Relaxed surfaces of Pt3Te4 (R3m)

Miller indices refer to the conventional cell with roughly a = 4.0 Å, c = 37.3 Å. A slab's termination, or an adsorbate's site, needn't be the most stable one. Unless it was free, the lattice is the bulk crystal's, which may come from another functional.

A (0001) slab (Pt3Te4), relaxed in r2SCAN+rVV10 with the first 3 atoms held:
7
Lattice="3.9711 0 0 -1.9855 3.4391 0 0 0 23.6741" pbc="T T F"
Te 0 2.293 9.927
Te 0 0 12.596
Pt 1.986 1.146 13.825
Te 0 0 7.134
Pt 1.986 1.146 8.54
Pt 0 2.293 15.301
Te 0 0 16.533

A (0001) slab (Pt3Te4), relaxed in r2SCAN+rVV10 with the first 3 atoms held:
7
Lattice="3.9711 0 0 -1.9855 3.4391 0 0 0 24.1953" pbc="T T F"
Pt 0 2.293 9.832
Te 0 0 11.078
Te 0 2.293 14.268
Te 0 0 7.127
Pt 1.986 1.146 8.355
Pt 0 0 15.669
Te 1.986 1.146 17.067
